Relaxed structures: CF on MoSi2N4

In the stack, the two sheets are strained by up to about 3% to share a cell.

The stack (C8F8Mo3N12Si6), relaxed in r2SCAN+rVV10:
37
Lattice="5.0798 0 0 -2.5399 4.3993 0 0 0 27.0902" pbc="T T F"
N 3.386 0 7.024
N 0.847 1.466 7.024
N -1.693 2.933 7.024
Si 1.693 0 7.505
Si -0.846 1.466 7.505
Si 1.693 2.933 7.505
N 1.693 0 9.243
N -0.847 1.466 9.243
N 1.693 2.933 9.243
Mo 0 0 10.479
Mo 2.54 1.466 10.479
Mo 0 2.933 10.479
N 1.693 0 11.716
N -0.847 1.466 11.716
N 1.693 2.933 11.716
Si 1.694 0 13.454
Si -0.847 1.467 13.454
Si 1.693 2.932 13.454
N 3.386 0 13.933
N 0.847 1.466 13.932
N -1.694 2.933 13.934
F 2.851 1.637 16.85
F 0.311 1.637 16.853
F -0.959 3.836 16.851
F 1.582 3.837 16.851
C 0.309 1.637 18.231
C 2.85 1.636 18.228
C -0.96 3.836 18.229
C 1.58 3.836 18.229
C 0.31 0.17 18.715
C 2.85 0.17 18.714
C -0.961 2.37 18.714
C 1.58 2.369 18.715
F 0.31 0.17 20.092
F 2.85 0.17 20.091
F -0.961 2.37 20.091
F 1.58 2.37 20.091
